Relaxed structures from a DFT study of these cases:
- WF6 adsorbed on amorphous Al2O3 with 7.2 OH per nm²
- the reaction WF6 → WF5* + F* on amorphous Al2O3 with 7.2 OH per nm²
- the reaction O-H* + WF6 → O-WF5* + HF on amorphous Al2O3 with 7.2 OH per nm²

They can include metastable forms and reference structures, such as a clean host or a free molecule. Learned potentials proposed many of the starting structures, and made any amorphous part.

A slab (Al36F6H14O61W), relaxed in r2SCAN+rVV10 with the first 52 atoms held:
118
Lattice="10.3634 0 0 -0.0736 10.699 0 0 0 30" pbc="T T F"
H 0.559 4.656 6
H 9.607 0.713 6.198
H 5.632 10.403 6.731
O 0.467 5.129 6.828
O 9.748 10.666 6.761
H 9.216 6.821 7.071
O 5.081 10.394 7.52
H 5.85 3.325 7.611
H 1.074 0.032 7.696
O 8.667 6.339 7.703
O 9.895 2.857 7.856
O 7.309 9.059 7.923
O 7.394 1.112 8.008
O 5.21 2.731 8.013
O 2.407 3.369 8.13
Al 9.449 4.684 8.081
Al 1.776 5.05 8.104
O 2.843 6.349 8.106
Al 8.641 10.293 8.097
O 1.708 0.529 8.281
Al 1.059 2.227 8.485
Al 5.694 1.061 8.626
O 7.882 4.029 8.639
O 9.609 8.793 8.656
Al 8.473 2.212 8.85
Al 5.698 9.097 8.78
Al 8.071 7.672 8.858
O 3.776 9.044 9.201
Al 3.864 3.176 9.336
O 0.419 4.942 9.326
O 9.387 0.712 9.424
Al 3.141 7.388 9.432
O 4.031 1.361 9.509
O 6.329 7.542 9.528
Al 2.936 10.63 9.5
O 5.972 10.427 9.972
Al 6.879 4.149 10.114
O 0.801 2.328 10.245
O 5.134 4.168 10.174
Al 10.305 8.272 10.16
O 1.593 7.613 10.329
O 9.011 7.104 10.36
O 7.605 2.534 10.503
O 2.728 4.054 10.619
Al 0.226 0.58 10.739
O 4.096 6.629 10.674
Al 0.954 4.024 10.782
O 1.936 10.629 10.955
O 7.274 5.504 11.122
Al 5.875 6.843 11.183
O 9.971 9.604 11.252
Al 4.009 4.947 11.604
Al 5.886 10.121 11.638
Al 8.894 5.934 11.705
O 10.068 4.561 11.957
Al 8.018 1.81 12.094
Al 1.986 7.279 12.08
O 9.737 1.309 12.207
O 6.363 8.448 12.19
O 4.383 10.544 12.482
O 6.88 0.551 12.58
O 2.475 5.655 12.569
O 5.233 5.972 12.622
O 0.272 7.431 12.672
Al 2.55 10.401 12.687
O 4.488 3.601 12.803
Al 10.096 9.142 12.903
O 2.748 8.528 13.065
O 2.288 1.464 13.24
O 7.616 3.103 13.204
O 8.617 5.919 13.52
O 0.897 10.232 13.528
Al 0.4 1.215 13.728
Al 3.497 2.544 13.787
Al 6.005 3.347 13.795
Al 9.697 4.365 13.826
Al 7.058 8.513 13.867
O 8.806 8.613 13.947
Al 5.331 0.233 14.031
O 0.161 2.883 14.348
Al 2.252 5.413 14.301
Al 5.131 6.157 14.326
O 5.059 1.916 14.489
Al 9.944 7.055 14.466
O 0.551 5.527 14.56
O 2.58 3.725 14.786
O 6.49 7.151 14.802
O 6.578 9.982 14.787
O 9.369 0.812 14.903
H 1.646 3.35 14.873
O 6.032 4.724 14.928
O 3.489 6.57 14.89
Al 2.833 8.373 14.941
O 3.81 10.058 14.867
Al 7.641 5.638 15.109
O 0.97 8.061 15.176
O 8.641 4.158 15.393
Al 9.186 2.48 15.647
Al 7.995 10.63 15.679
H 3.74 10.267 15.817
F 1.557 1.187 15.944
O 8.843 6.763 15.946
H 0.817 8.423 16.059
O 7.643 1.593 16.337
H 8.542 7.612 16.342
O 2.991 8.676 16.68
H 6.893 1.91 16.841
O 8.361 9.372 16.811
O 10.254 2.442 17.145
F 3.42 1.112 17.303
H 2.924 7.976 17.328
H 8.994 9.577 17.503
F 2.27 3.179 17.725
W 1.642 1.437 17.831
F 0.391 10.682 17.762
H 9.965 2.997 17.878
F 2.355 0.452 19.224
F 0.768 2.146 19.336

A slab (Al36F6H14O61W), relaxed in r2SCAN+rVV10 with the first 52 atoms held:
118
Lattice="10.3634 0 0 -0.0736 10.699 0 0 0 30" pbc="T T F"
H 0.559 4.656 6
H 9.607 0.713 6.198
H 5.632 10.403 6.731
O 0.467 5.129 6.828
O 9.748 10.666 6.761
H 9.216 6.821 7.071
O 5.081 10.394 7.52
H 5.85 3.325 7.611
H 1.074 0.032 7.696
O 8.667 6.339 7.703
O 9.895 2.857 7.856
O 7.309 9.059 7.923
O 7.394 1.112 8.008
O 5.21 2.731 8.013
O 2.407 3.369 8.13
Al 9.449 4.684 8.081
Al 1.776 5.05 8.104
O 2.843 6.349 8.106
Al 8.641 10.293 8.097
O 1.708 0.529 8.281
Al 1.059 2.227 8.485
Al 5.694 1.061 8.626
O 7.882 4.029 8.639
O 9.609 8.793 8.656
Al 8.473 2.212 8.85
Al 5.698 9.097 8.78
Al 8.071 7.672 8.858
O 3.776 9.044 9.201
Al 3.864 3.176 9.336
O 0.419 4.942 9.326
O 9.387 0.712 9.424
Al 3.141 7.388 9.432
O 4.031 1.361 9.509
O 6.329 7.542 9.528
Al 2.936 10.63 9.5
O 5.972 10.427 9.972
Al 6.879 4.149 10.114
O 0.801 2.328 10.245
O 5.134 4.168 10.174
Al 10.305 8.272 10.16
O 1.593 7.613 10.329
O 9.011 7.104 10.36
O 7.605 2.534 10.503
O 2.728 4.054 10.619
Al 0.226 0.58 10.739
O 4.096 6.629 10.674
Al 0.954 4.024 10.782
O 1.936 10.629 10.955
O 7.274 5.504 11.122
Al 5.875 6.843 11.183
O 9.971 9.604 11.252
Al 4.009 4.947 11.604
Al 5.886 10.112 11.637
Al 8.891 5.93 11.701
O 10.059 4.549 11.951
Al 8.014 1.817 12.092
Al 1.993 7.266 12.078
O 9.743 1.321 12.222
O 6.378 8.45 12.199
O 4.389 10.533 12.497
O 6.876 0.552 12.578
O 2.496 5.661 12.585
O 5.232 5.979 12.624
O 0.281 7.427 12.661
Al 2.554 10.415 12.676
O 4.521 3.565 12.766
Al 10.102 9.127 12.893
O 2.736 8.546 13.047
O 7.623 3.122 13.174
O 2.322 1.424 13.338
O 8.618 5.925 13.508
O 0.885 10.226 13.531
Al 0.401 1.204 13.735
Al 3.501 2.594 13.843
Al 6.012 3.339 13.788
Al 9.686 4.362 13.815
Al 7.08 8.513 13.885
Al 5.391 0.241 14.013
O 8.83 8.609 13.951
O 0.324 2.923 14.326
Al 2.277 5.365 14.33
Al 5.138 6.153 14.329
Al 9.966 7.04 14.449
O 5.077 1.902 14.497
O 0.556 5.518 14.527
H 1.242 3.253 14.676
O 2.663 3.761 14.808
O 6.496 7.153 14.813
O 6.649 10.006 14.793
O 6.049 4.725 14.918
O 3.5 6.614 14.904
Al 2.838 8.363 14.883
O 3.949 9.898 14.92
O 9.41 0.938 14.96
Al 7.654 5.629 15.101
O 1.013 8.038 15.187
O 8.658 4.131 15.334
Al 8.057 10.664 15.697
Al 9.177 2.53 15.91
O 8.869 6.748 15.929
H 4.004 10.15 15.856
H 0.799 8.246 16.11
H 8.584 7.591 16.343
O 7.617 1.565 16.409
F 1.732 10.529 16.509
O 3.011 8.463 16.797
O 8.477 9.394 16.792
H 7.008 1.756 17.123
H 3.13 7.605 17.219
O 10.19 2.696 17.268
H 9.14 9.522 17.475
F 3.852 10.638 17.625
H 0.124 1.964 17.805
F 0.78 8.629 17.955
W 2.24 9.833 18.19
F 0.835 0.181 18.656
F 2.846 8.399 19.202
F 2.801 10.696 19.728

A slab (Al36F6H14O61W), relaxed in r2SCAN+rVV10 with the first 52 atoms held:
118
Lattice="10.3634 0 0 -0.0736 10.699 0 0 0 30" pbc="T T F"
H 0.559 4.656 6
H 9.607 0.713 6.198
H 5.632 10.403 6.731
O 0.467 5.129 6.828
O 9.748 10.666 6.761
H 9.216 6.821 7.071
O 5.081 10.394 7.52
H 5.85 3.325 7.611
H 1.074 0.032 7.696
O 8.667 6.339 7.703
O 9.895 2.857 7.856
O 7.309 9.059 7.923
O 7.394 1.112 8.008
O 5.21 2.731 8.013
O 2.407 3.369 8.13
Al 9.449 4.684 8.081
Al 1.776 5.05 8.104
O 2.843 6.349 8.106
Al 8.641 10.293 8.097
O 1.708 0.529 8.281
Al 1.059 2.227 8.485
Al 5.694 1.061 8.626
O 7.882 4.029 8.639
O 9.609 8.793 8.656
Al 8.473 2.212 8.85
Al 5.698 9.097 8.78
Al 8.071 7.672 8.858
O 3.776 9.044 9.201
Al 3.864 3.176 9.336
O 0.419 4.942 9.326
O 9.387 0.712 9.424
Al 3.141 7.388 9.432
O 4.031 1.361 9.509
O 6.329 7.542 9.528
Al 2.936 10.63 9.5
O 5.972 10.427 9.972
Al 6.879 4.149 10.114
O 0.801 2.328 10.245
O 5.134 4.168 10.174
Al 10.305 8.272 10.16
O 1.593 7.613 10.329
O 9.011 7.104 10.36
O 7.605 2.534 10.503
O 2.728 4.054 10.619
Al 0.226 0.58 10.739
O 4.096 6.629 10.674
Al 0.954 4.024 10.782
O 1.936 10.629 10.955
O 7.274 5.504 11.122
Al 5.875 6.843 11.183
O 9.971 9.604 11.252
Al 4.009 4.947 11.604
Al 5.917 10.137 11.645
Al 8.887 5.953 11.693
O 10.02 4.551 11.931
Al 8.077 1.796 12.085
Al 1.976 7.259 12.071
O 9.796 1.307 12.249
O 6.364 8.439 12.18
O 4.403 10.531 12.481
O 6.943 0.55 12.561
O 2.441 5.619 12.556
O 5.224 5.963 12.617
O 0.252 7.409 12.67
Al 2.558 10.383 12.706
O 4.513 3.569 12.763
Al 10.077 9.129 12.9
O 2.747 8.497 13.047
O 2.285 1.469 13.219
O 7.694 3.128 13.201
O 8.56 5.929 13.507
O 0.899 10.18 13.556
Al 9.516 4.34 13.746
Al 3.508 2.535 13.761
Al 6.026 3.325 13.767
Al 0.449 1.143 13.856
Al 7.034 8.484 13.858
O 8.784 8.607 13.944
Al 5.243 0.189 14.078
O 0.135 2.909 14.295
Al 2.204 5.404 14.287
Al 5.095 6.127 14.32
O 5.064 1.898 14.468
O 0.488 5.445 14.516
Al 9.93 7.018 14.462
O 9.231 0.886 14.847
H 0.907 3.258 14.771
O 2.733 3.777 14.831
O 6.449 7.135 14.807
O 6.515 9.942 14.778
O 3.653 10.098 14.812
O 6.016 4.7 14.905
O 3.455 6.541 14.853
Al 2.824 8.343 14.932
Al 7.593 5.654 15.125
O 0.969 7.988 15.188
O 8.575 4.147 15.374
F 1.389 1.244 15.67
Al 8.965 2.463 15.711
H 3.445 10.451 15.708
Al 7.941 10.601 15.652
H 2.586 3.565 15.835
O 8.825 6.75 15.936
H 0.836 8.308 16.092
H 8.56 7.604 16.349
O 7.497 1.534 16.355
O 3.095 8.545 16.649
O 8.433 9.387 16.776
F 3.241 0.696 17.031
H 6.867 1.745 17.046
F 10.062 2.417 17.028
O 2.205 3.168 17.179
H 3.041 7.802 17.248
H 9.136 9.637 17.385
W 1.693 1.596 17.713
F 0.592 10.68 17.662
F 0.639 2.108 19.15
F 2.818 1.351 19.165

A slab (Al36F6H14O61W), relaxed in r2SCAN+rVV10 with the first 52 atoms held:
118
Lattice="10.3634 0 0 -0.0736 10.699 0 0 0 30" pbc="T T F"
H 0.559 4.656 6
H 9.607 0.713 6.198
H 5.632 10.403 6.731
O 0.467 5.129 6.828
O 9.748 10.666 6.761
H 9.216 6.821 7.071
O 5.081 10.394 7.52
H 5.85 3.325 7.611
H 1.074 0.032 7.696
O 8.667 6.339 7.703
O 9.895 2.857 7.856
O 7.309 9.059 7.923
O 7.394 1.112 8.008
O 5.21 2.731 8.013
O 2.407 3.369 8.13
Al 9.449 4.684 8.081
Al 1.776 5.05 8.104
O 2.843 6.349 8.106
Al 8.641 10.293 8.097
O 1.708 0.529 8.281
Al 1.059 2.227 8.485
Al 5.694 1.061 8.626
O 7.882 4.029 8.639
O 9.609 8.793 8.656
Al 8.473 2.212 8.85
Al 5.698 9.097 8.78
Al 8.071 7.672 8.858
O 3.776 9.044 9.201
Al 3.864 3.176 9.336
O 0.419 4.942 9.326
O 9.387 0.712 9.424
Al 3.141 7.388 9.432
O 4.031 1.361 9.509
O 6.329 7.542 9.528
Al 2.936 10.63 9.5
O 5.972 10.427 9.972
Al 6.879 4.149 10.114
O 0.801 2.328 10.245
O 5.134 4.168 10.174
Al 10.305 8.272 10.16
O 1.593 7.613 10.329
O 9.011 7.104 10.36
O 7.605 2.534 10.503
O 2.728 4.054 10.619
Al 0.226 0.58 10.739
O 4.096 6.629 10.674
Al 0.954 4.024 10.782
O 1.936 10.629 10.955
O 7.274 5.504 11.122
Al 5.875 6.843 11.183
O 9.971 9.604 11.252
Al 4.009 4.947 11.604
Al 5.897 10.119 11.642
Al 8.884 5.946 11.693
O 10.035 4.583 11.903
Al 8.018 1.821 12.082
Al 1.997 7.262 12.087
O 9.718 1.273 12.217
O 6.397 8.453 12.199
O 4.405 10.524 12.506
O 6.879 0.571 12.579
O 2.489 5.643 12.581
O 5.239 5.977 12.624
O 0.278 7.421 12.667
Al 2.571 10.388 12.691
O 4.526 3.573 12.784
Al 10.112 9.12 12.893
O 2.74 8.532 13.07
O 7.661 3.146 13.164
O 2.371 1.389 13.374
O 8.618 5.931 13.511
O 0.879 10.231 13.537
Al 0.415 1.214 13.701
Al 6.041 3.343 13.777
Al 9.659 4.353 13.754
Al 3.536 2.575 13.86
Al 7.092 8.511 13.883
Al 5.396 0.235 14.038
O 0.396 2.973 13.971
O 8.843 8.636 13.979
H 1.286 3.286 14.332
Al 2.285 5.354 14.33
Al 5.154 6.145 14.331
O 5.12 1.914 14.505
O 0.559 5.495 14.524
Al 9.99 7.029 14.465
O 2.652 3.729 14.835
O 6.512 7.152 14.813
O 6.699 10.019 14.783
O 6.084 4.719 14.917
O 3.515 6.562 14.886
Al 2.876 8.33 14.946
O 3.983 9.941 14.917
O 9.517 1.05 15.054
Al 7.672 5.629 15.102
O 1.009 8.032 15.18
O 8.707 4.116 15.333
Al 8.141 10.661 15.641
O 8.883 6.729 15.941
H 4.009 9.986 15.891
Al 9.149 2.58 16.069
H 0.843 8.375 16.067
H 1.372 3.123 16.209
O 7.629 1.516 16.399
H 8.616 7.572 16.362
O 0.565 2.838 16.688
O 3.029 8.631 16.696
O 8.624 9.419 16.755
H 6.988 1.672 17.094
H 2.983 7.91 17.323
H 8.976 9.645 17.617
F 9.032 2.997 17.873
F 2.31 3.63 18.054
F 0.267 5.022 18.267
W 0.582 3.248 18.667
F 0.388 1.405 18.77
F 9.74 3.568 20.037
F 1.652 3.062 20.164

A slab (Al36F6H14O61W), relaxed in r2SCAN+rVV10 with the first 52 atoms held:
118
Lattice="10.3634 0 0 -0.0736 10.699 0 0 0 30" pbc="T T F"
H 0.559 4.656 6
H 9.607 0.713 6.198
H 5.632 10.403 6.731
O 0.467 5.129 6.828
O 9.748 10.666 6.761
H 9.216 6.821 7.071
O 5.081 10.394 7.52
H 5.85 3.325 7.611
H 1.074 0.032 7.696
O 8.667 6.339 7.703
O 9.895 2.857 7.856
O 7.309 9.059 7.923
O 7.394 1.112 8.008
O 5.21 2.731 8.013
O 2.407 3.369 8.13
Al 9.449 4.684 8.081
Al 1.776 5.05 8.104
O 2.843 6.349 8.106
Al 8.641 10.293 8.097
O 1.708 0.529 8.281
Al 1.059 2.227 8.485
Al 5.694 1.061 8.626
O 7.882 4.029 8.639
O 9.609 8.793 8.656
Al 8.473 2.212 8.85
Al 5.698 9.097 8.78
Al 8.071 7.672 8.858
O 3.776 9.044 9.201
Al 3.864 3.176 9.336
O 0.419 4.942 9.326
O 9.387 0.712 9.424
Al 3.141 7.388 9.432
O 4.031 1.361 9.509
O 6.329 7.542 9.528
Al 2.936 10.63 9.5
O 5.972 10.427 9.972
Al 6.879 4.149 10.114
O 0.801 2.328 10.245
O 5.134 4.168 10.174
Al 10.305 8.272 10.16
O 1.593 7.613 10.329
O 9.011 7.104 10.36
O 7.605 2.534 10.503
O 2.728 4.054 10.619
Al 0.226 0.58 10.739
O 4.096 6.629 10.674
Al 0.954 4.024 10.782
O 1.936 10.629 10.955
O 7.274 5.504 11.122
Al 5.875 6.843 11.183
O 9.971 9.604 11.252
Al 4.009 4.947 11.604
Al 5.886 10.121 11.639
Al 8.895 5.935 11.705
O 10.067 4.56 11.957
Al 8.017 1.81 12.094
Al 1.986 7.279 12.08
O 9.737 1.308 12.207
O 6.364 8.448 12.189
O 4.384 10.545 12.483
O 6.88 0.551 12.579
O 2.475 5.655 12.569
O 5.233 5.972 12.622
O 0.272 7.43 12.67
Al 2.55 10.401 12.687
O 4.489 3.6 12.803
Al 10.096 9.14 12.903
O 2.747 8.528 13.065
O 2.289 1.463 13.241
O 7.616 3.103 13.204
O 8.617 5.918 13.52
O 0.897 10.232 13.527
Al 0.4 1.215 13.727
Al 3.497 2.543 13.786
Al 6.005 3.347 13.796
Al 9.696 4.363 13.825
Al 7.059 8.512 13.867
O 8.807 8.612 13.947
Al 5.332 0.233 14.032
O 0.162 2.882 14.347
Al 2.252 5.413 14.301
Al 5.131 6.157 14.326
O 5.058 1.916 14.489
Al 9.943 7.053 14.465
O 0.551 5.526 14.558
O 2.58 3.725 14.785
O 6.491 7.151 14.802
O 6.581 9.983 14.786
O 9.374 0.811 14.908
H 1.646 3.349 14.87
O 6.032 4.724 14.928
O 3.489 6.57 14.89
Al 2.833 8.373 14.941
O 3.816 10.055 14.871
Al 7.641 5.637 15.109
O 0.969 8.059 15.175
O 8.642 4.158 15.393
Al 9.189 2.48 15.651
Al 7.997 10.63 15.681
H 3.749 10.257 15.821
O 8.844 6.762 15.946
F 1.569 1.182 15.951
H 0.813 8.425 16.055
O 7.645 1.592 16.336
H 8.543 7.611 16.341
O 2.987 8.677 16.681
H 6.899 1.909 16.847
O 8.359 9.369 16.812
O 10.259 2.453 17.144
F 3.428 1.121 17.327
H 2.924 7.977 17.328
H 8.985 9.575 17.51
F 2.266 3.181 17.722
F 0.442 0.002 17.758
W 1.643 1.436 17.836
H 10.003 3.05 17.855
F 2.334 0.424 19.22
F 0.781 2.155 19.341

A slab (Al36H14O61), relaxed in r2SCAN+rVV10 with the first 52 atoms held:
111
Lattice="10.3634 0 0 -0.0736 10.699 0 0 0 30" pbc="T T F"
H 0.559 4.656 6
H 9.607 0.713 6.199
H 5.632 10.403 6.731
O 0.467 5.129 6.829
O 9.748 10.666 6.761
H 9.216 6.821 7.071
O 5.081 10.394 7.52
H 5.85 3.325 7.611
H 1.074 0.032 7.696
O 8.667 6.339 7.703
O 9.895 2.857 7.856
O 7.309 9.059 7.923
O 7.394 1.112 8.008
O 5.21 2.731 8.013
O 2.407 3.369 8.13
Al 9.449 4.684 8.081
Al 1.776 5.05 8.104
O 2.843 6.349 8.106
Al 8.641 10.293 8.097
O 1.708 0.529 8.281
Al 1.059 2.227 8.485
Al 5.694 1.061 8.626
O 7.882 4.029 8.639
O 9.609 8.793 8.656
Al 8.473 2.212 8.85
Al 5.698 9.097 8.78
Al 8.071 7.672 8.858
O 3.776 9.044 9.201
Al 3.864 3.176 9.336
O 0.419 4.942 9.326
O 9.387 0.712 9.424
Al 3.141 7.388 9.432
O 4.031 1.361 9.509
O 6.329 7.542 9.528
Al 2.936 10.63 9.5
O 5.972 10.427 9.972
Al 6.879 4.149 10.114
O 0.801 2.328 10.245
O 5.134 4.168 10.174
Al 10.305 8.272 10.16
O 1.593 7.613 10.329
O 9.011 7.104 10.36
O 7.605 2.534 10.503
O 2.728 4.054 10.619
Al 0.226 0.58 10.739
O 4.096 6.629 10.674
Al 0.954 4.024 10.781
O 1.936 10.629 10.955
O 7.274 5.504 11.122
Al 5.875 6.843 11.183
O 9.971 9.604 11.252
Al 4.009 4.947 11.604
Al 5.89 10.155 11.643
Al 8.892 5.942 11.692
O 10.048 4.555 11.929
Al 8.039 1.845 12.107
Al 1.991 7.256 12.088
O 9.741 1.302 12.21
O 6.364 8.467 12.171
O 4.392 10.556 12.501
O 6.884 0.6 12.578
O 2.464 5.635 12.592
O 5.229 5.971 12.622
O 4.552 3.533 12.73
O 0.254 7.409 12.662
Al 2.562 10.421 12.682
Al 10.102 9.135 12.903
O 2.736 8.538 13.043
O 2.31 1.471 13.346
O 7.707 3.145 13.276
O 8.597 5.88 13.518
O 0.913 10.231 13.495
Al 0.428 1.221 13.716
Al 9.682 4.316 13.746
Al 6.018 3.334 13.774
Al 7.037 8.519 13.84
Al 3.498 2.636 13.874
O 8.794 8.595 13.935
Al 5.338 0.253 14.048
O 0.018 2.842 14.335
Al 5.06 6.125 14.324
Al 2.248 5.316 14.356
Al 9.955 7.024 14.434
O 5.1 1.925 14.518
O 0.51 5.474 14.549
O 6.431 7.169 14.774
O 6.614 9.989 14.766
O 2.893 3.852 14.9
O 6.064 4.731 14.897
O 3.453 6.615 14.883
Al 2.821 8.357 14.91
O 3.875 10.006 14.895
O 9.543 0.68 15.013
Al 7.568 5.735 15.048
O 0.948 8.045 15.146
O 8.634 4.236 15.571
Al 9.308 2.358 15.743
Al 8.059 10.57 15.654
O 8.822 6.764 15.922
H 3.847 10.076 15.867
H 0.832 8.356 16.053
O 7.686 1.555 16.233
H 9.245 4.583 16.246
H 8.562 7.62 16.339
H 6.95 1.905 16.735
O 2.908 8.681 16.676
O 8.346 9.324 16.835
O 10.101 2.674 17.241
H 0.689 2.783 17.245
H 3.05 7.948 17.275
H 8.858 9.537 17.617

A slab (Al36H14O61), relaxed in r2SCAN+rVV10 with the first 52 atoms held:
111
Lattice="10.3634 0 0 -0.0736 10.699 0 0 0 30" pbc="T T F"
H 0.559 4.656 6
H 9.607 0.713 6.198
H 5.632 10.403 6.731
O 0.467 5.129 6.828
O 9.748 10.666 6.761
H 9.216 6.821 7.071
O 5.081 10.394 7.52
H 5.85 3.325 7.611
H 1.074 0.032 7.696
O 8.667 6.339 7.703
O 9.895 2.857 7.856
O 7.309 9.059 7.923
O 7.394 1.112 8.008
O 5.21 2.731 8.013
O 2.407 3.369 8.13
Al 9.449 4.684 8.081
Al 1.776 5.05 8.104
O 2.843 6.349 8.106
Al 8.641 10.293 8.097
O 1.708 0.529 8.281
Al 1.059 2.227 8.485
Al 5.694 1.061 8.626
O 7.882 4.029 8.639
O 9.609 8.793 8.656
Al 8.473 2.212 8.85
Al 5.698 9.097 8.78
Al 8.071 7.672 8.858
O 3.776 9.044 9.201
Al 3.864 3.176 9.336
O 0.419 4.942 9.326
O 9.387 0.712 9.424
Al 3.141 7.388 9.432
O 4.031 1.361 9.509
O 6.329 7.542 9.528
Al 2.936 10.63 9.5
O 5.972 10.427 9.972
Al 6.879 4.149 10.114
O 0.801 2.328 10.245
O 5.134 4.168 10.174
Al 10.305 8.272 10.16
O 1.593 7.613 10.329
O 9.011 7.104 10.36
O 7.605 2.534 10.503
O 2.728 4.054 10.619
Al 0.226 0.58 10.739
O 4.096 6.629 10.674
Al 0.954 4.024 10.782
O 1.936 10.629 10.955
O 7.274 5.504 11.122
Al 5.875 6.843 11.183
O 9.971 9.604 11.252
Al 4.009 4.947 11.604
Al 5.863 10.114 11.642
Al 8.897 5.936 11.703
O 10.073 4.56 11.965
Al 8 1.79 12.092
Al 1.991 7.278 12.079
O 9.726 1.316 12.181
O 6.354 8.445 12.186
O 4.365 10.542 12.506
O 6.868 0.538 12.566
O 2.471 5.647 12.562
O 5.229 5.975 12.615
O 0.283 7.432 12.669
Al 2.537 10.393 12.686
O 4.496 3.605 12.821
Al 10.087 9.139 12.902
O 2.752 8.519 13.075
O 2.261 1.455 13.279
O 7.622 3.01 13.302
O 8.628 5.933 13.506
O 0.895 10.228 13.513
Al 0.353 1.207 13.702
Al 3.481 2.545 13.771
Al 9.724 4.389 13.845
Al 5.997 3.301 13.873
Al 7.059 8.527 13.868
O 8.808 8.587 13.936
Al 5.315 0.22 14.063
Al 2.26 5.399 14.29
Al 5.132 6.152 14.315
O 0.124 2.866 14.367
O 4.999 1.896 14.498
Al 9.944 7.07 14.459
O 0.568 5.544 14.576
H 1.601 3.333 14.841
O 2.546 3.705 14.789
O 6.485 7.155 14.791
O 6.565 9.972 14.779
O 9.383 0.749 14.853
O 6.03 4.731 14.928
O 3.489 6.546 14.886
Al 2.835 8.348 14.948
O 3.814 10.022 14.915
Al 7.633 5.669 15.088
O 0.971 8.075 15.187
O 8.643 4.22 15.362
Al 8.894 2.439 15.473
Al 8.006 0.024 15.725
O 8.846 6.784 15.945
H 3.829 10.128 15.882
H 0.76 8.49 16.033
O 7.558 1.613 16.289
H 8.563 7.653 16.313
O 3.055 8.583 16.698
O 8.434 9.404 16.783
O 9.851 2.666 17.202
H 9.876 3.629 17.305
H 2.929 7.846 17.294
H 9.112 2.349 17.75
H 8.195 9.46 17.708

A slab (Al36F5H13O61W), relaxed in r2SCAN+rVV10 with the first 52 atoms held:
116
Lattice="10.3634 0 0 -0.0736 10.699 0 0 0 30" pbc="T T F"
H 0.559 4.656 6
H 9.607 0.713 6.198
H 5.632 10.403 6.731
O 0.467 5.129 6.828
O 9.748 10.666 6.761
H 9.216 6.821 7.071
O 5.081 10.394 7.52
H 5.85 3.325 7.611
H 1.074 0.032 7.696
O 8.667 6.339 7.703
O 9.895 2.857 7.856
O 7.309 9.059 7.923
O 7.394 1.112 8.008
O 5.21 2.731 8.013
O 2.407 3.369 8.13
Al 9.449 4.684 8.081
Al 1.776 5.05 8.104
O 2.843 6.349 8.106
Al 8.641 10.293 8.097
O 1.708 0.529 8.281
Al 1.059 2.227 8.485
Al 5.694 1.061 8.626
O 7.882 4.029 8.639
O 9.609 8.793 8.656
Al 8.473 2.212 8.85
Al 5.698 9.097 8.78
Al 8.071 7.672 8.858
O 3.776 9.044 9.201
Al 3.864 3.176 9.336
O 0.419 4.942 9.326
O 9.387 0.712 9.424
Al 3.141 7.388 9.432
O 4.031 1.361 9.509
O 6.329 7.542 9.528
Al 2.936 10.63 9.5
O 5.972 10.427 9.972
Al 6.879 4.149 10.114
O 0.801 2.328 10.245
O 5.134 4.168 10.174
Al 10.305 8.272 10.16
O 1.593 7.613 10.329
O 9.011 7.104 10.36
O 7.605 2.534 10.503
O 2.728 4.054 10.619
Al 0.226 0.58 10.739
O 4.096 6.629 10.674
Al 0.954 4.024 10.782
O 1.936 10.629 10.955
O 7.274 5.504 11.122
Al 5.875 6.843 11.183
O 9.971 9.604 11.252
Al 4.009 4.947 11.604
Al 5.885 10.123 11.644
Al 8.893 5.931 11.705
O 10.064 4.547 11.953
Al 8.005 1.815 12.087
Al 1.984 7.275 12.081
O 9.733 1.327 12.202
O 6.369 8.443 12.184
O 4.383 10.533 12.506
O 6.897 0.543 12.568
O 2.471 5.649 12.563
O 5.23 5.973 12.619
O 0.265 7.42 12.666
Al 2.542 10.394 12.701
O 4.495 3.593 12.792
Al 10.094 9.124 12.902
O 2.717 8.535 13.076
O 7.62 3.131 13.162
O 2.295 1.439 13.304
O 8.624 5.913 13.517
O 0.854 10.248 13.551
Al 0.358 1.227 13.708
Al 3.523 2.535 13.788
Al 6.019 3.341 13.785
Al 9.692 4.343 13.805
Al 7.065 8.493 13.86
O 8.814 8.622 13.968
Al 5.325 0.203 14.07
Al 2.264 5.396 14.296
Al 5.142 6.147 14.325
O 0.254 2.891 14.372
O 5.081 1.903 14.472
O 0.559 5.503 14.543
Al 9.954 7.031 14.471
O 2.627 3.721 14.8
O 6.502 7.139 14.801
O 6.605 9.962 14.771
H 1.691 3.343 14.876
O 6.047 4.718 14.907
O 3.496 6.556 14.873
O 3.835 10.013 14.908
O 9.299 0.932 14.956
Al 2.838 8.344 14.963
Al 7.647 5.616 15.111
O 0.973 8.044 15.181
O 8.646 4.117 15.356
Al 8.035 10.567 15.688
Al 9.409 2.573 15.752
O 8.862 6.72 15.941
H 3.845 10.142 15.877
H 0.786 8.407 16.057
H 8.601 7.576 16.356
O 7.308 1.203 16.641
O 3.03 8.609 16.694
O 8.574 9.301 16.748
F 4.87 0.559 17.307
O 10.059 2.321 17.297
F 5.492 3.09 17.342
H 2.965 7.925 17.357
H 8.513 9.467 17.693
H 9.952 2.92 18.034
W 6.254 1.568 18.068
F 6.955 0.072 18.934
F 7.495 2.665 18.89
F 5.142 1.717 19.56
